Relaxed structures from a DFT study of an O vacancy holding one H in amorphous In-Ga-Zn oxide (In:Ga:Zn = 1:2:1)

They can include metastable forms and reference structures, such as a clean host or a free molecule. Learned potentials proposed many of the starting structures, and made any amorphous part.

A periodic cell (Ga36HIn18O98Zn18, charge +1), relaxed in r2SCAN:
171
Lattice="12.9293 0 0 0 12.9293 0 0 0 12.9293" pbc="T T T"
Zn 5.071 2.296 0.035
Zn 12.761 7.307 0.256
O 7.411 6.592 0.447
Ga 4.719 12.532 0.399
In 5.64 5.447 0.516
Ga 7.744 11.867 0.542
O 0.923 3.609 0.621
In 9.431 5.857 0.581
O 4.357 7.418 0.612
Ga 2.392 10.955 0.607
In 5.143 9.443 0.812
O 11.736 8.796 1.004
O 0.574 0.599 1.069
O 3.647 4.79 1.097
Ga 11.989 1.62 1.29
O 9.364 8.006 1.447
O 5.05 1.022 1.495
O 10.305 0.975 1.542
O 3.996 11.097 1.619
In 2.566 6.633 1.704
H 1.596 8.23 1.732
O 1.117 10.879 1.893
Zn 7.638 7.681 2.279
O 7.289 12.229 2.306
O 7.633 2.208 2.536
Ga 0.946 3.653 2.535
O 6.098 4.845 2.47
O 9.174 4.991 2.499
O 6.212 8.922 2.491
Ga 10.625 8.734 2.633
Ga 0.727 12.548 2.598
Zn 0.663 9.183 2.721
O 12.381 2.592 2.813
O 1.072 5.433 2.946
Ga 6.185 1.023 3.022
Ga 7.653 3.988 2.985
Zn 9.261 1.265 3.104
O 2.472 2.887 3.264
In 4.168 4.299 3.26
O 9.516 10.088 3.355
Zn 3.633 11.487 3.496
O 3.534 6.3 3.599
O 11.148 7.14 3.566
Ga 8.106 11.224 3.614
O 12.19 12.866 3.643
O 4.936 2.44 3.809
O 11.982 9.591 3.763
O 2.124 12.808 3.773
Ga 9.724 6.017 3.927
Ga 3.315 1.403 4.115
O 8.355 7.226 4.109
O 4.723 12.925 4.118
Ga 5.655 9.296 4.214
O 9.239 12.52 4.314
O 1.064 8.129 4.429
O 3.885 9.791 4.354
Ga 11.893 1.73 4.545
In 11.003 11.335 4.456
O 10.097 2.049 4.737
O 6.703 10.715 4.687
O 7.633 4.105 4.836
O 6.945 1.065 4.901
In 1.708 6.065 4.902
Ga 12.149 7.971 4.939
Zn 4.713 6.612 5.207
O 12.804 3.223 5.284
O 6.033 7.922 5.355
In 6.02 2.944 5.545
O 4.827 4.694 5.472
O 10.048 5.122 5.468
Zn 11.827 4.723 5.674
In 2.413 9.222 5.695
Zn 1.189 12.636 5.708
Ga 7.802 7.544 5.819
In 5.975 12.336 5.827
O 2.499 1.418 5.918
In 8.766 0.939 5.986
O 12.753 6.372 5.989
O 0.974 10.726 5.958
O 12.553 0.824 6.147
O 2.078 4.412 6.17
O 3.073 7.243 6.22
Ga 1.265 2.797 6.402
Ga 8.568 4.425 6.436
O 11.122 8.381 6.424
O 10.923 11.533 6.549
O 8.194 8.976 6.927
O 7.794 12.228 6.887
Zn 3.69 4.782 7.032
O 7.965 6.131 7.05
O 4.858 1.921 7.083
O 4.38 11.978 7.068
O 7.482 2.848 7.175
Ga 11.399 0.18 7.463
Ga 3.504 0.636 7.46
In 10.112 9.859 7.535
O 9.893 1.25 7.74
O 1.787 12.603 7.84
In 12.3 7.34 7.9
O 2.609 9.428 7.868
O 9.509 4.317 8.107
O 5.015 8.463 8.111
In 0.899 10.693 8.087
O 0.92 2.607 8.23
Ga 3.266 7.567 8.151
Ga 6.825 8.751 8.241
Zn 4.454 10.389 8.207
Ga 6.17 2.222 8.373
O 3.938 5.852 8.507
O 1.288 7.003 8.623
O 12.114 9.461 8.628
Ga 7.734 11.865 8.685
Ga 8.845 6.103 8.777
O 6.486 10.476 8.843
Ga 9.599 2.671 8.931
O 6.606 0.551 8.981
O 12.314 12.928 9.048
Ga 1.13 0.915 9.08
O 10.661 6.685 9.133
O 9.473 11.112 9.055
O 3.133 1.16 9.34
O 7.881 7.746 9.346
Zn 12.746 3.649 9.361
O 5.364 3.248 9.664
O 11.206 2.592 9.817
Zn 4.844 5.08 9.942
O 4.073 10.892 10.162
O 1.074 10.415 10.291
O 8.324 2.448 10.352
Zn 3.577 2.767 10.382
O 8.137 5.426 10.415
O 3.119 7.935 10.401
Ga 12.385 9.504 10.476
O 12.628 5.071 10.576
In 1.481 6.347 10.588
Zn 3.719 12.732 10.612
Ga 11.775 1.054 10.713
Ga 2.723 9.759 10.725
O 7.74 11.791 10.707
Zn 6.098 10.578 10.836
O 0.705 1.26 10.876
O 2.799 4.664 10.9
Ga 11.167 6.559 10.936
In 7.034 0.823 10.966
Ga 9.614 11.398 10.988
O 12.632 7.78 11.117
O 10.301 0.18 11.343
O 5.487 6.176 11.337
In 7.488 7.295 11.327
Ga 7.764 3.929 11.373
O 10.959 10.116 11.393
O 5.111 0.636 11.697
Ga 4.417 7.627 11.665
O 5.903 8.813 11.716
O 9.659 7.545 11.767
O 3.189 2.489 12.314
O 6.221 3.686 12.374
Zn 12.314 4.128 12.383
O 11.624 2.312 12.509
O 2.979 9.556 12.544
O 2.893 12.45 12.547
Zn 1.728 1.204 12.564
In 9.535 1.826 12.726
O 9.061 3.893 12.694
Ga 2.459 4.212 12.696
O 11.387 5.818 12.749
O 1.49 6.318 12.778
Ga 10.133 9.086 12.835
O 8.985 10.647 12.822
O 7.816 0.69 12.862
O 6.031 11.232 12.874

A periodic cell (Ga36HIn18O98Zn18, charge +1), relaxed in HSE06:
171
Lattice="12.9293 0 0 0 12.9293 0 0 0 12.9293" pbc="T T T"
Zn 5.069 2.291 0.019
Zn 12.751 7.31 0.251
O 7.415 6.575 0.438
Ga 4.737 12.53 0.403
In 5.644 5.44 0.511
Ga 7.756 11.867 0.539
O 0.932 3.625 0.625
In 9.423 5.848 0.584
O 4.357 7.421 0.618
Ga 2.411 10.959 0.617
In 5.149 9.44 0.814
O 11.721 8.802 1.007
O 0.579 0.604 1.077
O 3.652 4.793 1.087
Ga 12.003 1.632 1.293
O 9.363 7.997 1.446
O 5.067 1.022 1.49
O 10.319 0.997 1.544
O 4.014 11.094 1.62
In 2.567 6.623 1.696
H 1.583 8.206 1.734
O 1.14 10.886 1.904
Zn 7.641 7.686 2.284
O 7.304 12.229 2.297
Ga 0.959 3.655 2.535
O 6.088 4.834 2.459
O 9.154 5.004 2.501
O 6.206 8.921 2.49
O 7.626 2.212 2.553
Ga 10.617 8.732 2.633
Ga 0.728 12.551 2.601
Zn 0.652 9.191 2.726
O 12.405 2.586 2.823
Ga 6.176 1.04 3.03
Ga 7.642 3.991 2.994
O 1.074 5.431 2.951
Zn 9.255 1.259 3.097
O 2.484 2.896 3.267
In 4.173 4.298 3.261
O 9.514 10.093 3.344
Zn 3.637 11.497 3.495
O 3.524 6.285 3.589
O 11.136 7.147 3.581
Ga 8.101 11.223 3.606
O 12.188 12.855 3.639
O 4.933 2.445 3.822
O 11.969 9.591 3.771
O 2.122 12.817 3.779
Ga 9.716 6.019 3.929
O 4.72 0.009 4.12
Ga 3.311 1.409 4.127
O 8.358 7.232 4.12
Ga 5.655 9.302 4.213
O 9.23 12.51 4.312
O 1.056 8.133 4.439
O 3.89 9.802 4.367
In 10.992 11.338 4.441
Ga 11.891 1.726 4.548
O 10.097 2.021 4.734
O 6.695 10.726 4.677
O 7.615 4.107 4.841
O 6.94 1.068 4.911
In 1.697 6.073 4.895
Ga 12.142 7.976 4.947
Zn 4.709 6.611 5.192
O 12.781 3.212 5.315
O 6.035 7.92 5.338
O 10.037 5.098 5.45
O 4.822 4.691 5.473
In 6.014 2.944 5.555
Zn 11.823 4.734 5.679
In 2.418 9.214 5.687
Zn 1.187 12.627 5.717
Ga 7.796 7.548 5.824
In 5.971 12.342 5.821
O 2.497 1.426 5.928
In 8.763 0.921 5.973
O 12.748 6.38 5.996
O 0.996 10.713 5.974
O 12.547 0.806 6.137
O 2.06 4.421 6.158
O 3.069 7.241 6.21
Ga 1.261 2.804 6.405
Ga 8.555 4.431 6.436
O 11.137 8.39 6.444
O 10.902 11.534 6.529
O 8.201 8.97 6.938
O 7.775 12.239 6.89
Zn 3.671 4.801 7.019
O 4.866 1.903 7.082
O 7.976 6.139 7.05
O 4.391 11.981 7.069
O 7.459 2.87 7.181
Ga 11.388 0.178 7.447
Ga 3.505 0.631 7.462
In 10.12 9.868 7.529
O 9.885 1.254 7.719
O 1.783 12.591 7.843
In 12.302 7.347 7.909
O 2.626 9.417 7.855
O 9.498 4.315 8.104
Ga 3.276 7.574 8.143
O 5.028 8.463 8.098
In 0.929 10.671 8.089
O 0.92 2.608 8.232
Ga 6.834 8.748 8.249
Zn 4.467 10.388 8.213
Ga 6.165 2.22 8.377
O 3.924 5.862 8.502
O 1.276 7.02 8.641
O 12.13 9.473 8.627
Ga 7.731 11.861 8.683
Ga 8.846 6.097 8.782
Ga 9.587 2.668 8.919
O 6.495 10.468 8.854
O 12.3 0.018 9.03
O 6.62 0.559 8.993
O 9.468 11.104 9.047
Ga 1.123 0.911 9.067
O 10.665 6.678 9.134
O 3.126 1.145 9.336
Zn 12.729 3.644 9.368
O 7.862 7.724 9.354
O 5.333 3.256 9.64
O 11.191 2.587 9.809
Zn 4.835 5.092 9.937
O 4.076 10.886 10.167
O 8.31 2.453 10.338
O 1.087 10.4 10.284
Zn 3.56 2.769 10.366
O 8.15 5.423 10.426
O 3.124 7.935 10.421
Ga 12.39 9.509 10.473
O 12.634 5.075 10.579
In 1.476 6.35 10.593
Zn 3.738 12.731 10.617
Ga 11.771 1.046 10.686
Ga 2.732 9.754 10.738
O 7.751 11.789 10.704
Zn 6.108 10.57 10.845
O 0.697 1.237 10.864
O 2.786 4.667 10.9
Ga 11.159 6.574 10.939
In 7.057 0.814 10.968
Ga 9.622 11.4 10.983
O 12.622 7.787 11.118
O 10.31 0.18 11.339
O 5.486 6.176 11.342
In 7.49 7.282 11.331
Ga 7.775 3.925 11.38
O 10.965 10.12 11.386
O 5.136 0.628 11.699
Ga 4.423 7.626 11.677
O 5.911 8.805 11.732
O 9.652 7.56 11.762
O 3.184 2.484 12.301
O 6.226 3.688 12.371
Zn 12.317 4.143 12.388
O 11.631 2.323 12.517
Zn 1.724 1.186 12.551
O 2.985 9.565 12.553
O 2.912 12.45 12.558
In 9.558 1.824 12.73
O 9.066 3.879 12.699
Ga 2.466 4.206 12.691
O 11.365 5.827 12.742
O 7.85 0.683 12.848
O 1.487 6.326 12.777
Ga 10.133 9.09 12.83
O 8.997 10.652 12.817
O 6.042 11.227 12.883

A periodic cell (Ga36In18O99Zn18), relaxed in r2SCAN:
171
Lattice="12.9293 0 0 0 12.9293 0 0 0 12.9293" pbc="T T T"
O 11.486 5.966 0.034
O 7.392 6.546 0.412
Ga 4.741 12.507 0.372
Zn 12.618 7.517 0.461
Ga 2.437 10.875 0.534
Ga 7.774 11.91 0.525
In 5.664 5.387 0.552
In 9.446 5.93 0.618
O 0.948 3.801 0.71
O 4.349 7.377 0.727
In 5.19 9.371 0.7
O 0.683 0.684 1.032
O 11.516 9.055 0.988
Ga 12.033 1.614 1.257
O 3.717 4.721 1.272
O 5.06 1.037 1.423
O 1.26 7.982 1.37
O 10.326 1.014 1.462
O 9.276 8 1.473
O 4.032 11.047 1.552
O 1.162 10.878 1.819
In 2.637 6.612 1.912
Zn 7.576 7.618 2.325
O 7.317 12.262 2.288
O 7.68 2.237 2.477
O 6.186 4.908 2.513
O 9.238 4.98 2.503
O 6.201 8.918 2.467
Ga 0.797 12.545 2.517
Ga 0.978 3.642 2.637
Ga 10.571 8.784 2.622
Zn 0.708 9.2 2.732
O 12.392 2.596 2.773
Ga 6.224 1.054 2.956
Zn 9.296 1.273 3.043
Ga 7.709 3.995 2.997
O 1.142 5.394 3.094
O 2.508 2.865 3.32
In 4.257 4.334 3.386
O 9.498 10.099 3.395
Zn 3.683 11.446 3.437
O 11.156 7.168 3.51
O 12.206 12.855 3.496
Ga 8.097 11.25 3.623
O 4.997 2.411 3.747
O 3.594 6.349 3.746
O 12.003 9.593 3.755
O 2.154 12.763 3.75
Ga 9.772 6.018 3.937
O 4.763 12.901 4.04
Ga 3.379 1.369 4.071
O 8.377 7.196 4.127
Ga 5.653 9.248 4.204
O 3.891 9.767 4.335
O 9.271 12.544 4.276
O 1.139 8.124 4.44
In 11.032 11.353 4.4
Ga 11.946 1.685 4.47
O 10.161 2.056 4.684
O 6.698 10.698 4.678
O 7.004 1.08 4.824
O 7.712 4.079 4.844
Ga 12.204 7.961 4.88
In 1.81 6.06 5.023
O 12.917 3.164 5.185
O 4.828 4.599 5.435
O 6.034 7.871 5.351
In 6.04 2.947 5.528
O 10.118 5.124 5.489
Zn 4.766 6.459 5.535
Zn 11.902 4.647 5.559
In 2.48 9.196 5.734
Zn 1.252 12.562 5.666
Ga 7.801 7.542 5.817
In 6.005 12.393 5.783
In 8.803 0.991 5.944
O 2.578 1.378 5.88
O 12.752 6.339 5.903
O 12.579 0.719 6.023
O 1.007 10.655 5.979
Ga 1.354 2.759 6.344
O 2.077 4.436 6.35
Ga 8.615 4.422 6.447
O 3.125 7.271 6.358
O 11.126 8.35 6.362
O 10.954 11.511 6.495
O 8.279 8.966 6.918
O 4.386 11.887 6.946
O 7.826 12.287 6.855
O 5.046 1.645 6.968
O 7.539 2.831 7.145
O 7.976 6.128 7.053
Ga 11.449 0.161 7.387
Ga 3.554 0.559 7.39
In 10.195 9.852 7.506
O 9.979 1.274 7.698
In 12.17 7.217 7.822
O 1.851 12.514 7.781
O 5.196 8.551 8.032
O 2.687 9.403 7.959
O 0.836 2.432 8.082
Zn 2.489 5.029 8.067
In 0.925 10.633 8.094
O 9.513 4.331 8.154
Ga 3.581 7.662 8.227
Zn 4.556 10.443 8.193
Ga 6.211 2.183 8.309
Ga 6.981 8.837 8.263
O 1.112 6.65 8.485
O 4.117 5.924 8.565
O 12.16 9.352 8.615
Ga 7.811 11.923 8.656
Ga 8.806 6.116 8.79
O 6.572 10.538 8.845
Ga 9.749 2.681 8.933
O 6.697 0.572 9.001
Ga 1.192 0.846 8.976
O 9.534 11.14 8.997
O 12.367 12.818 8.966
O 3.194 1.141 9.235
O 10.597 6.701 9.191
O 7.914 7.764 9.404
O 5.383 3.251 9.55
Zn 0.139 3.56 9.566
Zn 5.471 5.185 9.677
O 11.371 2.558 9.774
O 2.039 4.24 9.851
Zn 3.492 2.934 10.072
O 4.127 10.916 10.114
O 7.641 5.353 10.173
O 3.065 7.909 10.287
O 1.093 10.385 10.29
O 8.486 2.431 10.408
In 1.306 6.276 10.483
Ga 12.409 9.458 10.473
Zn 3.779 12.756 10.549
Ga 11.854 0.959 10.58
Ga 2.797 9.737 10.625
O 12.436 5.084 10.705
O 7.817 11.825 10.684
O 0.772 1.186 10.785
Zn 6.185 10.55 10.845
Ga 9.657 11.396 10.943
In 7.076 0.84 10.978
Ga 11.173 6.561 11.01
O 12.681 7.763 11.202
O 10.413 0.147 11.319
Ga 7.803 3.936 11.34
In 7.304 7.286 11.342
O 10.892 10.009 11.284
O 5.303 6.099 11.405
O 5.128 0.657 11.664
O 5.912 8.812 11.695
Ga 3.911 7.237 11.832
O 9.606 7.44 11.786
O 3.186 2.679 12.1
O 2.419 5.992 12.211
Zn 1.801 1.191 12.449
O 6.321 3.632 12.401
O 3.072 9.516 12.441
O 11.707 2.366 12.508
O 9.217 4.044 12.517
Zn 12.267 4.209 12.515
O 2.926 12.436 12.503
In 9.628 1.881 12.606
O 7.907 0.732 12.842
Ga 10.012 9.091 12.806
O 8.985 10.681 12.788
O 6.082 11.264 12.839
Zn 5.051 2.294 12.856
Ga 2.535 4.228 12.852

A periodic cell (Ga36HIn18O98Zn18, net moment 1 μB), relaxed in r2SCAN:
171
Lattice="12.9293 0 0 0 12.9293 0 0 0 12.9293" pbc="T T T"
O 11.473 5.981 0.024
Zn 4.841 2.384 0.054
O 6.205 11.351 0.162
In 5.636 5.34 0.318
Zn 12.6 7.534 0.438
Ga 4.742 12.509 0.436
In 9.46 5.9 0.601
Ga 2.495 10.74 0.607
O 0.917 3.948 0.73
O 4.543 7.418 0.696
In 5.466 9.426 0.73
Ga 7.918 12.038 0.656
O 3.916 4.261 0.812
O 0.635 0.54 1.007
O 11.388 9.024 0.99
Ga 12.024 1.529 1.229
O 9.089 7.877 1.346
O 10.3 0.995 1.361
O 5.02 1.038 1.512
H 0.892 7.817 1.502
O 4.088 10.928 1.605
O 1.188 10.718 1.883
O 7.5 2.365 2.412
O 6.063 4.992 2.371
O 9.154 4.969 2.456
Ga 0.773 12.43 2.498
O 7.766 12.481 2.482
Ga 0.861 3.658 2.588
In 3.522 7.76 2.551
Ga 10.426 8.777 2.588
Zn 0.501 9.059 2.645
Zn 7.732 8.141 2.686
O 5.893 8.701 2.666
Zn 9.109 1.326 2.792
O 12.364 2.487 2.768
Ga 7.582 4.107 2.942
In 4.117 4.241 2.925
Ga 6.17 1.135 3.014
O 8.909 9.733 3.086
O 2.453 2.868 3.16
O 12.189 12.74 3.45
O 11.025 7.154 3.459
Zn 3.681 11.467 3.455
O 0.509 5.093 3.641
O 11.788 9.566 3.746
O 2.142 12.766 3.707
O 4.907 2.541 3.83
O 3.535 6.074 3.784
Ga 8.272 11.25 3.825
Ga 9.693 5.946 3.922
O 4.704 0.051 4.054
Ga 3.291 1.417 4.066
O 8.338 7.132 4.233
O 3.807 9.703 4.316
Ga 11.844 1.556 4.416
O 1.01 8.104 4.361
Ga 5.639 9.359 4.413
O 10.013 1.789 4.461
O 6.631 10.852 4.652
O 7.036 1.079 4.768
O 7.655 4.166 4.789
Ga 12.047 7.889 4.878
In 11.587 11.318 4.916
O 9.554 11.949 4.904
Zn 12.051 4.66 5.048
In 1.715 6.017 5.109
O 10.184 4.928 5.338
O 12.704 2.91 5.413
O 6.005 7.9 5.44
In 6.063 3.007 5.51
Zn 4.744 6.471 5.534
In 2.287 9.224 5.697
O 0.799 10.729 5.748
Zn 1.258 12.651 5.667
In 5.906 12.514 5.832
O 12.305 0.406 5.935
In 8.829 0.849 5.912
O 2.48 1.39 5.869
O 12.663 6.359 5.941
Ga 7.792 7.536 5.9
O 4.993 4.687 6.031
O 3.046 7.283 6.257
Ga 1.259 2.792 6.442
O 2.142 4.362 6.364
Ga 8.68 4.369 6.383
O 11 8.346 6.366
O 5.015 1.531 6.845
O 8.111 9.036 6.931
O 4.265 11.816 6.896
O 8.057 6.077 6.993
O 11.344 11.235 7.027
O 7.639 12.431 6.988
O 7.49 2.825 7.116
Ga 3.478 0.501 7.366
Ga 11.38 0.113 7.544
Zn 3.714 4.549 7.453
O 9.935 1.238 7.695
In 10.037 9.73 7.678
O 1.724 12.477 7.705
In 12.11 7.175 7.828
O 2.401 9.458 7.815
In 0.564 10.666 7.989
O 9.539 4.276 8.094
O 4.936 8.54 8.06
Ga 6.098 2.212 8.236
O 0.935 2.433 8.218
Ga 3.182 7.611 8.225
Ga 6.738 8.857 8.25
Zn 4.332 10.41 8.221
O 1.132 6.917 8.483
O 3.831 5.932 8.736
Ga 8.771 6.041 8.733
O 12.007 9.216 8.697
Ga 7.638 12.013 8.765
Ga 9.746 2.665 8.948
O 6.436 10.567 8.897
Ga 1.188 0.765 9.022
O 4.93 3.434 9.04
O 9.348 11.136 9.05
O 12.363 12.821 9.057
O 6.471 0.706 9.151
O 3.181 1.034 9.201
O 10.514 6.695 9.169
O 7.801 7.75 9.262
Zn 0.123 3.533 9.665
Zn 5.387 5.265 9.689
O 11.384 2.507 9.769
O 7.532 5.275 9.986
Zn 3.325 2.845 10.084
O 0.965 10.435 10.24
O 4.014 10.877 10.153
O 2.975 7.988 10.258
O 8.525 2.485 10.414
In 1.358 6.211 10.367
O 1.882 4.102 10.525
Ga 12.35 9.442 10.514
O 12.37 5.142 10.636
Ga 2.628 9.767 10.643
Zn 3.84 12.73 10.557
Ga 11.904 0.965 10.679
O 7.727 12.023 10.725
O 0.819 1.05 10.83
Zn 6.283 10.648 10.902
Ga 11.155 6.592 10.986
Ga 9.573 11.449 10.956
In 6.964 1.114 11.111
In 7.327 7.288 11.203
O 10.41 0.152 11.31
O 5.197 6.285 11.343
O 12.653 7.786 11.292
O 10.831 10.055 11.279
Ga 7.875 4.104 11.41
O 9.589 7.494 11.706
O 5.075 0.591 11.769
O 6.27 8.961 11.811
Ga 3.704 7.321 11.901
O 6.275 3.371 12.032
O 3.086 2.46 12.077
O 2.316 6.115 12.234
O 9.411 3.997 12.443
Zn 1.818 1.033 12.489
In 9.677 1.888 12.467
O 11.812 2.31 12.463
Ga 2.385 4.203 12.541
Zn 12.227 4.22 12.476
O 2.915 9.337 12.456
O 2.941 12.289 12.606
O 7.542 5.845 12.685
Ga 9.936 9.108 12.735
O 8.965 10.74 12.778
O 7.933 0.812 12.898

A periodic cell (Ga36HIn18O98Zn18, net moment 1 μB), relaxed in HSE06:
171
Lattice="12.9293 0 0 0 12.9293 0 0 0 12.9293" pbc="T T T"
Zn 4.858 2.373 0.031
O 11.459 5.984 0.021
O 6.21 11.343 0.164
In 5.661 5.311 0.323
Zn 12.607 7.531 0.414
Ga 4.764 12.516 0.433
In 9.457 5.898 0.606
Ga 2.484 10.79 0.589
O 0.926 3.967 0.748
O 4.471 7.448 0.69
Ga 7.927 12.015 0.661
O 3.904 4.303 0.827
In 5.434 9.422 0.752
O 0.633 0.566 1.018
O 11.447 9.036 1.012
Ga 12.023 1.551 1.236
O 9.165 7.887 1.348
O 10.307 1.015 1.368
O 5.04 1.04 1.507
H 0.937 7.81 1.508
O 4.077 10.951 1.582
O 1.189 10.76 1.877
O 7.503 2.356 2.437
O 6.063 4.957 2.372
In 3.199 7.625 2.371
O 9.148 4.985 2.464
Ga 0.77 12.461 2.507
O 7.804 12.456 2.477
Ga 0.868 3.656 2.605
O 6.002 8.776 2.618
Ga 10.461 8.776 2.599
Zn 7.792 8.161 2.681
Zn 0.474 9.13 2.653
Zn 9.098 1.284 2.8
O 12.376 2.485 2.784
In 4.125 4.232 2.927
Ga 6.147 1.164 3.033
Ga 7.59 4.099 2.953
O 8.966 9.741 3.098
O 2.459 2.871 3.174
Zn 3.674 11.479 3.443
O 11.045 7.158 3.477
O 12.189 12.742 3.465
O 0.507 5.086 3.657
O 3.464 6.064 3.714
O 2.134 12.781 3.718
O 4.902 2.542 3.845
O 11.794 9.578 3.776
Ga 8.267 11.229 3.828
Ga 9.704 5.955 3.926
O 4.696 0.062 4.056
Ga 3.283 1.421 4.088
O 8.361 7.143 4.24
O 1.015 8.106 4.342
Ga 5.621 9.349 4.343
O 3.81 9.746 4.326
Ga 11.836 1.558 4.428
O 10.007 1.761 4.471
O 6.628 10.838 4.649
O 7.023 1.07 4.781
O 7.65 4.155 4.798
Ga 12.065 7.891 4.89
In 11.57 11.332 4.916
O 9.543 11.939 4.911
Zn 12.048 4.659 5.072
In 1.708 5.998 5.122
O 10.176 4.925 5.336
O 12.697 2.906 5.43
Zn 4.732 6.488 5.446
O 6.006 7.902 5.388
In 6.056 3.009 5.523
In 2.31 9.21 5.668
Zn 1.254 12.638 5.679
O 0.814 10.708 5.762
In 5.901 12.494 5.82
O 12.306 0.405 5.939
In 8.819 0.823 5.908
O 2.474 1.389 5.887
O 4.953 4.693 5.943
Ga 7.774 7.535 5.891
O 12.673 6.365 5.953
O 3.043 7.267 6.233
O 2.122 4.358 6.381
Ga 8.669 4.378 6.384
O 11.025 8.345 6.379
Ga 1.25 2.786 6.457
O 5.006 1.542 6.856
O 4.283 11.835 6.922
O 8.049 6.083 6.997
O 8.124 9.008 6.95
O 11.34 11.237 7.015
O 7.628 12.417 6.983
O 7.461 2.845 7.126
Ga 3.479 0.505 7.378
Zn 3.73 4.582 7.414
Ga 11.377 0.109 7.538
O 9.924 1.23 7.686
In 10.051 9.731 7.662
O 1.716 12.466 7.716
In 12.113 7.179 7.836
O 2.42 9.43 7.784
O 4.952 8.539 8.034
In 0.6 10.63 7.967
O 9.515 4.268 8.095
Ga 6.094 2.199 8.245
O 0.926 2.427 8.228
Ga 3.211 7.614 8.208
Zn 4.346 10.406 8.225
Ga 6.748 8.842 8.254
O 1.122 6.919 8.501
O 3.855 5.939 8.717
Ga 8.764 6.04 8.738
O 12.014 9.223 8.687
Ga 7.646 11.976 8.751
Ga 9.728 2.656 8.94
O 6.445 10.542 8.911
Ga 1.177 0.757 9.025
O 9.356 11.108 9.047
O 6.503 0.691 9.142
O 4.94 3.425 9.056
O 12.345 12.845 9.055
O 3.168 1.026 9.21
O 10.517 6.68 9.163
O 7.778 7.727 9.283
Zn 0.111 3.529 9.673
Zn 5.392 5.256 9.697
O 11.358 2.515 9.775
O 7.548 5.276 10.014
Zn 3.318 2.846 10.084
O 0.974 10.423 10.196
O 4.006 10.877 10.153
O 2.999 7.992 10.259
O 8.504 2.474 10.415
In 1.351 6.201 10.365
O 1.878 4.107 10.534
Ga 12.36 9.447 10.498
O 12.371 5.15 10.643
Ga 2.628 9.764 10.645
Zn 3.839 12.729 10.574
Ga 11.885 0.965 10.659
O 7.743 11.979 10.714
O 0.796 1.052 10.83
Zn 6.292 10.615 10.916
Ga 11.154 6.601 10.98
Ga 9.594 11.439 10.957
In 7.009 1.034 11.093
In 7.335 7.3 11.227
O 10.402 0.158 11.31
O 12.65 7.791 11.28
O 10.87 10.074 11.299
Ga 7.868 4.075 11.398
O 5.207 6.262 11.359
O 9.61 7.522 11.701
O 5.108 0.601 11.761
O 6.232 8.94 11.835
Ga 3.724 7.292 11.869
O 3.092 2.477 12.087
O 6.265 3.448 12.089
O 2.31 6.121 12.222
Zn 1.805 1.054 12.484
In 9.68 1.891 12.487
O 11.799 2.335 12.48
O 9.366 3.988 12.465
Zn 12.239 4.236 12.489
O 2.826 9.37 12.457
Ga 2.392 4.211 12.554
O 2.957 12.331 12.596
O 7.541 5.926 12.739
Ga 9.978 9.111 12.753
O 8.983 10.727 12.775
O 7.953 0.787 12.884
